Relaxed structures from a DFT study of HCOOH adsorbed on Co(0001), with a full layer of H in fcc hollows

They can include metastable forms and reference structures, such as a clean host or a free molecule. Learned potentials proposed many of the starting structures, and made any amorphous part.

A slab (CCo64H18O2, net moment 115.7 μB), relaxed in r2SCAN+rVV10 with the first 32 atoms held:
85
Lattice="9.8533 0 0 -4.9267 8.5332 0 0 0 24" pbc="T T F"
Co 0 1.422 5
Co 2.463 1.422 5
Co 4.927 1.422 5
Co 7.39 1.422 5
Co -1.232 3.555 5
Co 1.232 3.555 5
Co 3.695 3.555 5
Co 6.158 3.555 5
Co -2.463 5.689 5
Co 0 5.689 5
Co 2.463 5.689 5
Co 4.927 5.689 5
Co -3.695 7.822 5
Co -1.232 7.822 5
Co 1.232 7.822 5
Co 3.695 7.822 5
Co 1.232 0.711 7.001
Co 3.695 0.711 7.001
Co 6.158 0.711 7.001
Co 8.622 0.711 7.001
Co 0 2.844 7.001
Co 2.463 2.844 7.001
Co 4.927 2.844 7.001
Co 7.39 2.844 7.001
Co -1.232 4.978 7.001
Co 1.232 4.978 7.001
Co 3.695 4.978 7.001
Co 6.158 4.978 7.001
Co -2.463 7.111 7.001
Co 0 7.111 7.001
Co 2.463 7.111 7.001
Co 4.927 7.111 7.001
Co -0.024 1.437 9.053
Co 2.439 1.436 9.053
Co 4.903 1.437 9.054
Co 7.365 1.437 9.054
Co -1.256 3.569 9.053
Co 1.206 3.569 9.05
Co 3.672 3.57 9.053
Co 6.134 3.57 9.053
Co -2.488 5.702 9.053
Co -0.024 5.703 9.054
Co 2.44 5.703 9.054
Co 4.902 5.702 9.054
Co -3.719 7.836 9.053
Co -1.255 7.836 9.051
Co 1.207 7.836 9.055
Co 3.67 7.837 9.051
Co 1.209 0.722 11.023
Co 3.676 0.728 11.035
Co 6.135 0.722 11.033
Co 8.592 0.73 11.037
Co -0.034 2.861 11.043
Co 2.45 2.861 11.029
Co 4.897 2.857 11.04
Co 7.37 2.856 11.033
Co -1.252 4.993 11.032
Co 1.208 4.989 11.035
Co 3.672 4.992 11.035
Co 6.131 4.998 11.038
Co -2.487 7.118 11.035
Co -0.025 7.125 11.036
Co 2.441 7.125 11.037
Co 4.905 7.116 11.033
H 1.208 2.174 11.931
H -2.463 8.532 11.937
H 4.886 8.53 11.935
H 4.905 0.011 11.962
H 7.372 0.013 11.965
H -1.238 2.145 11.984
H 3.667 2.14 11.975
H 6.136 2.147 11.955
H -0.019 4.268 11.969
H 2.446 4.279 11.96
H 4.907 4.278 11.963
H 7.364 4.282 11.951
H -1.251 6.412 11.963
H 1.21 6.412 11.959
H 3.675 6.41 11.962
H 6.14 6.421 11.973
H -0.141 2.347 13.766
O 1.367 0.641 14.299
O 0.12 2.481 14.697
C 0.991 1.523 15.024
H 1.319 1.659 16.063

A slab (CCo64H18O2, net moment 115.7 μB), relaxed in r2SCAN+rVV10 with the first 32 atoms held:
85
Lattice="9.8533 0 0 -4.9267 8.5332 0 0 0 24" pbc="T T F"
Co 0 1.422 5
Co 2.463 1.422 5
Co 4.927 1.422 5
Co 7.39 1.422 5
Co -1.232 3.555 5
Co 1.232 3.555 5
Co 3.695 3.555 5
Co 6.158 3.555 5
Co -2.463 5.689 5
Co 0 5.689 5
Co 2.463 5.689 5
Co 4.927 5.689 5
Co -3.695 7.822 5
Co -1.232 7.822 5
Co 1.232 7.822 5
Co 3.695 7.822 5
Co 1.232 0.711 7.001
Co 3.695 0.711 7.001
Co 6.158 0.711 7.001
Co 8.622 0.711 7.001
Co 0 2.844 7.001
Co 2.463 2.844 7.001
Co 4.927 2.844 7.001
Co 7.39 2.844 7.001
Co -1.232 4.978 7.001
Co 1.232 4.978 7.001
Co 3.695 4.978 7.001
Co 6.158 4.978 7.001
Co -2.463 7.111 7.001
Co 0 7.111 7.001
Co 2.463 7.111 7.001
Co 4.927 7.111 7.001
Co -0.025 1.435 9.053
Co 2.439 1.436 9.053
Co 4.903 1.437 9.053
Co 7.366 1.436 9.053
Co -1.256 3.569 9.054
Co 1.207 3.569 9.051
Co 3.671 3.569 9.054
Co 6.134 3.569 9.053
Co -2.488 5.701 9.054
Co -0.025 5.702 9.055
Co 2.439 5.702 9.054
Co 4.903 5.701 9.054
Co -3.719 7.836 9.052
Co -1.256 7.835 9.051
Co 1.207 7.836 9.055
Co 3.671 7.837 9.05
Co 1.211 0.724 11.023
Co 3.678 0.728 11.035
Co 6.135 0.721 11.032
Co 8.591 0.731 11.043
Co -0.031 2.86 11.038
Co 2.448 2.86 11.033
Co 4.896 2.857 11.038
Co 7.37 2.855 11.033
Co -1.253 4.992 11.033
Co 1.208 4.989 11.037
Co 3.671 4.99 11.035
Co 6.133 4.997 11.041
Co -2.487 7.118 11.035
Co -0.025 7.125 11.037
Co 2.441 7.125 11.035
Co 4.905 7.113 11.029
H 2.465 -0.001 11.935
H 1.214 2.17 11.937
H 4.88 8.532 11.93
H 4.906 0.01 11.963
H 7.379 0.015 11.97
H 3.668 2.139 11.973
H 6.132 2.147 11.951
H 8.609 2.131 11.985
H -0.02 4.276 11.965
H 2.445 4.279 11.962
H 4.907 4.277 11.963
H 7.367 4.279 11.955
H -1.252 6.412 11.962
H 1.211 6.412 11.959
H 3.675 6.408 11.96
H 6.139 6.42 11.975
H 8.996 1.05 13.767
O 1.372 0.587 14.297
O 9.012 0.773 14.703
C 0.423 0.493 15.029
H 0.472 0.16 16.075

A slab (CCo64H18O2, net moment 115.7 μB), relaxed in r2SCAN+rVV10 with the first 32 atoms held:
85
Lattice="9.8533 0 0 -4.9267 8.5332 0 0 0 24" pbc="T T F"
Co 0 1.422 5
Co 2.463 1.422 5
Co 4.927 1.422 5
Co 7.39 1.422 5
Co -1.232 3.555 5
Co 1.232 3.555 5
Co 3.695 3.555 5
Co 6.158 3.555 5
Co -2.463 5.689 5
Co 0 5.689 5
Co 2.463 5.689 5
Co 4.927 5.689 5
Co -3.695 7.822 5
Co -1.232 7.822 5
Co 1.232 7.822 5
Co 3.695 7.822 5
Co 1.232 0.711 7.001
Co 3.695 0.711 7.001
Co 6.158 0.711 7.001
Co 8.622 0.711 7.001
Co 0 2.844 7.001
Co 2.463 2.844 7.001
Co 4.927 2.844 7.001
Co 7.39 2.844 7.001
Co -1.232 4.978 7.001
Co 1.232 4.978 7.001
Co 3.695 4.978 7.001
Co 6.158 4.978 7.001
Co -2.463 7.111 7.001
Co 0 7.111 7.001
Co 2.463 7.111 7.001
Co 4.927 7.111 7.001
Co -3.721 7.838 9.05
Co -0.024 1.436 9.052
Co 2.438 1.437 9.053
Co 4.901 1.437 9.054
Co 7.364 1.436 9.053
Co -1.257 3.57 9.052
Co 1.207 3.57 9.054
Co 3.67 3.57 9.054
Co 6.133 3.57 9.054
Co -2.489 5.703 9.055
Co -0.025 5.703 9.055
Co 2.438 5.703 9.054
Co 4.901 5.701 9.053
Co -1.257 7.837 9.054
Co 1.206 7.836 9.052
Co 3.67 7.836 9.052
Co 1.214 0.73 11.043
Co 3.672 0.722 11.031
Co 6.128 0.729 11.037
Co 8.595 0.725 11.021
Co -0.018 2.86 11.033
Co 2.434 2.857 11.037
Co 4.909 2.857 11.037
Co 7.358 2.861 11.036
Co -1.256 4.99 11.039
Co 1.207 4.992 11.035
Co 3.669 4.996 11.039
Co 6.136 4.99 11.035
Co -2.488 7.125 11.034
Co -0.023 7.125 11.037
Co 2.44 7.12 11.035
Co 4.901 7.115 11.029
H 0.004 0.001 11.93
H 7.349 0.002 11.939
H 8.596 2.168 11.935
H 2.432 0.019 11.967
H 4.907 0.011 11.964
H 1.203 2.126 11.982
H 3.678 2.149 11.952
H 6.144 2.14 11.974
H -0.02 4.279 11.963
H 2.443 4.278 11.961
H 4.905 4.278 11.957
H 7.369 4.277 11.964
H -1.253 6.412 11.961
H 1.211 6.412 11.961
H 3.676 6.422 11.972
H 6.135 6.409 11.959
H 0.952 0.665 13.766
O 8.527 0.655 14.317
O 0.885 0.407 14.705
C 9.446 0.384 15.042
H 9.343 0.078 16.092

A slab (CCo64H18O2, net moment 115.7 μB), relaxed in r2SCAN+rVV10 with the first 32 atoms held:
85
Lattice="9.8533 0 0 -4.9267 8.5332 0 0 0 24" pbc="T T F"
Co 0 1.422 5
Co 2.463 1.422 5
Co 4.927 1.422 5
Co 7.39 1.422 5
Co -1.232 3.555 5
Co 1.232 3.555 5
Co 3.695 3.555 5
Co 6.158 3.555 5
Co -2.463 5.689 5
Co 0 5.689 5
Co 2.463 5.689 5
Co 4.927 5.689 5
Co -3.695 7.822 5
Co -1.232 7.822 5
Co 1.232 7.822 5
Co 3.695 7.822 5
Co 1.232 0.711 7.001
Co 3.695 0.711 7.001
Co 6.158 0.711 7.001
Co 8.622 0.711 7.001
Co 0 2.844 7.001
Co 2.463 2.844 7.001
Co 4.927 2.844 7.001
Co 7.39 2.844 7.001
Co -1.232 4.978 7.001
Co 1.232 4.978 7.001
Co 3.695 4.978 7.001
Co 6.158 4.978 7.001
Co -2.463 7.111 7.001
Co 0 7.111 7.001
Co 2.463 7.111 7.001
Co 4.927 7.111 7.001
Co -0.024 1.436 9.054
Co 2.438 1.436 9.055
Co 4.903 1.437 9.055
Co 7.365 1.435 9.054
Co -1.256 3.569 9.052
Co 1.208 3.57 9.052
Co 3.671 3.57 9.055
Co 6.134 3.571 9.051
Co -2.488 5.703 9.052
Co -0.023 5.703 9.052
Co 2.439 5.704 9.054
Co 4.902 5.704 9.054
Co -3.72 7.837 9.054
Co -1.256 7.836 9.051
Co 1.208 7.836 9.054
Co 3.671 7.837 9.054
Co 1.21 0.726 11.034
Co 3.672 0.725 11.038
Co 6.134 0.722 11.033
Co 8.596 0.731 11.04
Co 7.37 2.848 11.031
Co -0.026 2.854 11.038
Co 2.439 2.858 11.035
Co 4.904 2.861 11.04
Co -1.248 4.995 11.018
Co 1.212 4.995 11.037
Co 3.671 4.989 11.032
Co 6.124 4.999 11.04
Co -2.495 7.127 11.036
Co -0.017 7.127 11.035
Co 2.434 7.125 11.038
Co 4.909 7.122 11.037
H 0 4.27 11.945
H 7.353 4.274 11.918
H -1.252 6.434 11.937
H 2.443 0.011 11.961
H 4.906 0.011 11.963
H 7.371 0.01 11.961
H 9.831 0.012 11.957
H 1.21 2.146 11.961
H 3.676 2.146 11.963
H 6.14 2.142 11.96
H 8.6 2.156 11.98
H 2.441 4.279 11.961
H 4.91 4.284 11.974
H 1.206 6.407 11.971
H 3.671 6.415 11.953
H 6.147 6.401 11.983
H 6.575 3.938 13.759
O -1.26 4.972 14.333
O 6.737 3.74 14.7
C -1.961 4.312 15.051
H -1.743 4.088 16.105

A slab (CCo64H18O2, net moment 115.9 μB), relaxed in r2SCAN+rVV10 with the first 32 atoms held:
85
Lattice="9.8533 0 0 -4.9267 8.5332 0 0 0 24" pbc="T T F"
Co 0 1.422 5
Co 2.463 1.422 5
Co 4.927 1.422 5
Co 7.39 1.422 5
Co -1.232 3.555 5
Co 1.232 3.555 5
Co 3.695 3.555 5
Co 6.158 3.555 5
Co -2.463 5.689 5
Co 0 5.689 5
Co 2.463 5.689 5
Co 4.927 5.689 5
Co -3.695 7.822 5
Co -1.232 7.822 5
Co 1.232 7.822 5
Co 3.695 7.822 5
Co 1.232 0.711 7.001
Co 3.695 0.711 7.001
Co 6.158 0.711 7.001
Co 8.622 0.711 7.001
Co 0 2.844 7.001
Co 2.463 2.844 7.001
Co 4.927 2.844 7.001
Co 7.39 2.844 7.001
Co -1.232 4.978 7.001
Co 1.232 4.978 7.001
Co 3.695 4.978 7.001
Co 6.158 4.978 7.001
Co -2.463 7.111 7.001
Co 0 7.111 7.001
Co 2.463 7.111 7.001
Co 4.927 7.111 7.001
Co 4.904 1.443 9.045
Co 7.367 1.444 9.046
Co -1.251 3.567 9.035
Co 3.667 3.567 9.034
Co -0.03 5.7 9.044
Co 2.446 5.701 9.043
Co -3.718 7.841 9.035
Co -1.26 7.832 9.045
Co 3.676 7.834 9.045
Co -0.02 1.438 9.075
Co 2.437 1.437 9.075
Co 1.208 3.566 9.071
Co 6.135 3.572 9.054
Co -2.49 5.701 9.052
Co 4.904 5.703 9.052
Co 1.207 7.837 9.056
Co 3.715 0.7 11.001
Co 6.138 0.721 11.044
Co 8.562 0.7 11.003
Co 4.909 2.865 11.028
Co 7.364 2.863 11.026
Co -1.262 4.994 11.024
Co 1.211 5.037 10.995
Co 3.685 4.988 11.024
Co 6.136 4.991 11.034
Co -2.487 7.117 11.025
Co -0.02 7.125 11.045
Co 2.438 7.127 11.035
Co 4.912 7.12 11.023
Co 1.208 0.728 11.099
Co -0.018 2.856 11.095
Co 2.437 2.855 11.092
H 3.722 2.108 11.942
H 8.552 2.108 11.942
H -0.019 4.341 11.93
H 2.448 4.343 11.931
H 3.675 6.408 11.935
H -2.426 8.52 11.941
H 4.847 8.516 11.948
H 4.924 0.002 11.981
H 7.36 0.002 11.975
H 6.138 2.148 11.955
H 4.907 4.284 11.968
H 7.371 4.28 11.961
H -1.253 6.409 11.957
H 1.214 6.428 11.972
H 6.138 6.41 11.961
O 1.215 2.148 12.494
C 1.284 2.129 13.903
H 2.186 1.565 14.176
H 2.135 3.827 14.222
H 0.388 1.634 14.289
O 1.29 3.414 14.434

A slab (CCo64H18O2, net moment 98.7 μB), relaxed in rev-vdW-DF2 with the first 32 atoms held:
85
Lattice="9.8918 0 0 -4.9459 8.5665 0 0 0 24.0936" pbc="T T F"
Co 0 1.428 5.02
Co 2.473 1.428 5.02
Co 4.946 1.428 5.02
Co 7.419 1.428 5.02
Co -1.237 3.569 5.02
Co 1.237 3.569 5.02
Co 3.709 3.569 5.02
Co 6.182 3.569 5.02
Co -2.473 5.711 5.02
Co 0 5.711 5.02
Co 2.473 5.711 5.02
Co 4.946 5.711 5.02
Co -3.709 7.853 5.02
Co -1.237 7.853 5.02
Co 1.237 7.853 5.02
Co 3.709 7.853 5.02
Co 1.237 0.714 7.028
Co 3.709 0.714 7.028
Co 6.182 0.714 7.028
Co 8.656 0.714 7.028
Co 0 2.855 7.028
Co 2.473 2.855 7.028
Co 4.946 2.855 7.028
Co 7.419 2.855 7.028
Co -1.237 4.997 7.028
Co 1.237 4.997 7.028
Co 3.709 4.997 7.028
Co 6.182 4.997 7.028
Co -2.473 7.139 7.028
Co 0 7.139 7.028
Co 2.473 7.139 7.028
Co 4.946 7.139 7.028
Co -0.002 1.429 9.047
Co 2.472 1.428 9.048
Co 4.945 1.429 9.048
Co 7.417 1.429 9.046
Co -1.238 3.57 9.046
Co 1.234 3.57 9.046
Co 3.709 3.57 9.047
Co 6.181 3.57 9.049
Co -2.474 5.711 9.048
Co -0.001 5.712 9.048
Co 2.472 5.712 9.048
Co 4.945 5.711 9.046
Co -3.711 7.853 9.049
Co -1.238 7.853 9.048
Co 1.235 7.853 9.048
Co 3.708 7.853 9.048
Co 1.235 0.712 11.027
Co 3.707 0.714 11.03
Co 6.18 0.715 11.029
Co 8.653 0.712 11.026
Co -0.002 2.857 11.032
Co 2.474 2.859 11.025
Co 4.942 2.856 11.031
Co 7.415 2.857 11.027
Co -1.239 4.999 11.028
Co 1.235 4.998 11.028
Co 3.709 4.998 11.029
Co 6.179 5.001 11.031
Co -2.474 7.14 11.03
Co -0.002 7.14 11.03
Co 2.471 7.14 11.03
Co 4.944 7.138 11.028
H -1.232 2.146 11.95
H 1.228 2.163 11.939
H -2.468 8.563 11.949
H 4.929 8.559 11.944
H 4.94 0.003 11.952
H 7.415 0.004 11.952
H 3.699 2.142 11.954
H 6.177 2.145 11.952
H -0.005 4.276 11.953
H 2.471 4.287 11.95
H 4.941 4.287 11.953
H 7.411 4.288 11.951
H -3.715 6.433 11.954
H -1.242 6.427 11.953
H 1.231 6.427 11.952
H 3.705 6.427 11.952
H -0.046 2.453 13.77
O 1.244 0.59 14.428
O -0.015 2.455 14.757
C 0.717 1.399 15.156
H 0.768 1.38 16.262

A slab (CCo64H18O2, net moment 100.5 μB), relaxed in vdW-DF2 with the first 32 atoms held:
85
Lattice="10.2031 0 0 -5.1016 8.8362 0 0 0 24.852" pbc="T T F"
Co 0 1.472 5.178
Co 2.55 1.472 5.178
Co 5.102 1.472 5.178
Co 7.652 1.472 5.178
Co -1.276 3.681 5.178
Co 1.276 3.681 5.178
Co 3.826 3.681 5.178
Co 6.377 3.681 5.178
Co -2.55 5.891 5.178
Co 0 5.891 5.178
Co 2.55 5.891 5.178
Co 5.102 5.891 5.178
Co -3.826 8.1 5.178
Co -1.276 8.1 5.178
Co 1.276 8.1 5.178
Co 3.826 8.1 5.178
Co 1.276 0.736 7.25
Co 3.826 0.736 7.25
Co 6.377 0.736 7.25
Co 8.928 0.736 7.25
Co 0 2.945 7.25
Co 2.55 2.945 7.25
Co 5.102 2.945 7.25
Co 7.652 2.945 7.25
Co -1.276 5.155 7.25
Co 1.276 5.155 7.25
Co 3.826 5.155 7.25
Co 6.377 5.155 7.25
Co -2.55 7.363 7.25
Co 0 7.363 7.25
Co 2.55 7.363 7.25
Co 5.102 7.363 7.25
Co -0.004 1.474 9.331
Co 2.549 1.474 9.333
Co 5.099 1.474 9.333
Co 7.649 1.475 9.331
Co -1.279 3.683 9.331
Co 1.273 3.683 9.331
Co 3.824 3.683 9.332
Co 6.374 3.683 9.334
Co -2.554 5.892 9.333
Co -0.003 5.892 9.333
Co 2.548 5.892 9.333
Co 5.099 5.891 9.332
Co -3.829 8.101 9.333
Co -1.278 8.101 9.333
Co 1.273 8.101 9.333
Co 3.823 8.101 9.332
Co 1.272 0.737 11.374
Co 3.822 0.739 11.38
Co 6.372 0.739 11.379
Co 8.921 0.738 11.377
Co 2.55 2.95 11.376
Co 5.095 2.947 11.38
Co 7.648 2.948 11.38
Co -0.005 2.95 11.375
Co -1.28 5.158 11.378
Co 1.272 5.157 11.378
Co 3.822 5.157 11.379
Co 6.372 5.16 11.38
Co -2.555 7.365 11.38
Co -0.005 7.366 11.38
Co 2.547 7.366 11.379
Co 5.097 7.362 11.376
H 2.551 0 12.264
H 5.093 0.005 12.271
H 7.647 0.005 12.272
H -1.275 2.211 12.278
H 1.267 2.23 12.255
H 3.814 2.212 12.274
H 6.368 2.215 12.271
H -0.007 4.419 12.27
H 2.544 4.423 12.271
H 5.093 4.423 12.271
H 7.642 4.423 12.271
H -1.284 6.632 12.271
H 1.267 6.631 12.27
H 3.818 6.631 12.27
H 6.369 6.636 12.273
H 5.08 8.833 12.256
H -0.642 2.127 14.29
O 1.211 0.732 14.842
O -0.41 2.306 15.227
C 0.653 1.523 15.569
H 0.928 1.725 16.611

A slab (CCo64H18O2, net moment 98.9 μB), relaxed in rev-vdW-DF2 with the first 32 atoms held:
85
Lattice="9.8918 0 0 -4.9459 8.5665 0 0 0 24.0936" pbc="T T F"
Co 0 1.428 5.02
Co 2.473 1.428 5.02
Co 4.946 1.428 5.02
Co 7.419 1.428 5.02
Co -1.237 3.569 5.02
Co 1.237 3.569 5.02
Co 3.709 3.569 5.02
Co 6.182 3.569 5.02
Co -2.473 5.711 5.02
Co 0 5.711 5.02
Co 2.473 5.711 5.02
Co 4.946 5.711 5.02
Co -3.709 7.853 5.02
Co -1.237 7.853 5.02
Co 1.237 7.853 5.02
Co 3.709 7.853 5.02
Co 1.237 0.714 7.028
Co 3.709 0.714 7.028
Co 6.182 0.714 7.028
Co 8.656 0.714 7.028
Co 0 2.855 7.028
Co 2.473 2.855 7.028
Co 4.946 2.855 7.028
Co 7.419 2.855 7.028
Co -1.237 4.997 7.028
Co 1.237 4.997 7.028
Co 3.709 4.997 7.028
Co 6.182 4.997 7.028
Co -2.473 7.139 7.028
Co 0 7.139 7.028
Co 2.473 7.139 7.028
Co 4.946 7.139 7.028
Co 4.945 1.432 9.043
Co 7.417 1.431 9.043
Co -1.231 3.566 9.048
Co 3.704 3.567 9.047
Co 6.181 3.572 9.041
Co -2.476 5.711 9.04
Co -0.004 5.712 9.042
Co 2.476 5.711 9.043
Co 4.948 5.71 9.04
Co -3.71 7.859 9.048
Co -1.24 7.852 9.043
Co 1.236 7.854 9.046
Co 3.712 7.851 9.044
Co 0.001 1.43 9.061
Co 2.47 1.43 9.059
Co 1.235 3.567 9.059
Co 3.736 0.698 11.006
Co 6.181 0.715 11.031
Co 8.626 0.699 11.008
Co 4.954 2.858 11.02
Co 7.409 2.858 11.018
Co -1.243 5.005 11.015
Co 1.233 5.032 11.002
Co 3.715 5.006 11.02
Co 6.182 4.999 11.022
Co -2.471 7.131 11.019
Co -0.002 7.14 11.031
Co 2.469 7.141 11.03
Co 4.942 7.133 11.021
Co 1.233 0.715 11.077
Co 0 2.857 11.083
Co 2.47 2.857 11.076
H 3.755 2.121 11.937
H 8.601 2.122 11.938
H 6.178 2.15 11.949
H -2.472 4.284 11.942
H -0.016 4.34 11.932
H 2.483 4.343 11.928
H 4.939 4.286 11.946
H -3.713 6.432 11.945
H -1.245 6.424 11.948
H 3.711 6.423 11.95
H -2.43 8.535 11.936
H 4.894 8.534 11.94
H 4.945 0.001 11.958
H 7.41 0.001 11.961
H 1.23 6.434 11.96
O 1.235 2.145 12.454
C 1.293 2.125 13.882
H 2.208 1.566 14.153
H 2.119 3.849 14.217
H 0.392 1.611 14.252
O 1.271 3.411 14.416

A slab (CCo64H18O2, net moment 101 μB), relaxed in vdW-DF2 with the first 32 atoms held:
85
Lattice="10.2031 0 0 -5.1016 8.8362 0 0 0 24.852" pbc="T T F"
Co 0 1.472 5.178
Co 2.55 1.472 5.178
Co 5.102 1.472 5.178
Co 7.652 1.472 5.178
Co -1.276 3.681 5.178
Co 1.276 3.681 5.178
Co 3.826 3.681 5.178
Co 6.377 3.681 5.178
Co -2.55 5.891 5.178
Co 0 5.891 5.178
Co 2.55 5.891 5.178
Co 5.102 5.891 5.178
Co -3.826 8.1 5.178
Co -1.276 8.1 5.178
Co 1.276 8.1 5.178
Co 3.826 8.1 5.178
Co 1.276 0.736 7.25
Co 3.826 0.736 7.25
Co 6.377 0.736 7.25
Co 8.928 0.736 7.25
Co 0 2.945 7.25
Co 2.55 2.945 7.25
Co 5.102 2.945 7.25
Co 7.652 2.945 7.25
Co -1.276 5.155 7.25
Co 1.276 5.155 7.25
Co 3.826 5.155 7.25
Co 6.377 5.155 7.25
Co -2.55 7.363 7.25
Co 0 7.363 7.25
Co 2.55 7.363 7.25
Co 5.102 7.363 7.25
Co 5.099 1.478 9.329
Co 7.649 1.477 9.329
Co -1.271 3.678 9.327
Co 3.817 3.68 9.328
Co 6.374 3.686 9.325
Co -2.556 5.892 9.324
Co -0.006 5.892 9.328
Co 2.553 5.891 9.328
Co 5.102 5.891 9.323
Co -3.829 8.109 9.328
Co -1.281 8.1 9.328
Co 1.273 8.101 9.331
Co 3.827 8.099 9.329
Co 0.002 1.477 9.353
Co 2.544 1.477 9.352
Co 1.273 3.677 9.352
Co 1.271 5.193 11.35
Co 1.269 0.734 11.437
Co 3.854 0.72 11.354
Co 6.375 0.737 11.383
Co 8.894 0.721 11.356
Co -0.008 2.949 11.442
Co 5.107 2.95 11.369
Co 7.64 2.95 11.367
Co 2.552 2.952 11.439
Co -1.286 5.164 11.364
Co 3.83 5.165 11.369
Co 6.373 5.158 11.371
Co -2.551 7.356 11.368
Co -0.003 7.365 11.383
Co 2.544 7.367 11.382
Co 5.095 7.358 11.369
H -0.019 4.479 12.248
H 3.87 2.191 12.26
H 6.369 2.216 12.268
H 8.868 2.19 12.26
H 5.093 4.424 12.265
H 7.645 4.423 12.26
H 2.558 4.48 12.254
H -1.285 6.63 12.267
H 1.268 6.641 12.283
H 3.824 6.627 12.271
H 6.37 6.633 12.264
H -2.512 8.806 12.256
H 0.001 8.835 12.28
H 2.536 8.835 12.284
H 5.049 8.805 12.261
O 1.271 2.212 12.855
C 1.304 2.158 14.296
H 0.413 1.632 14.642
H 2.218 1.623 14.579
H 2.096 3.902 14.706
O 1.25 3.452 14.871
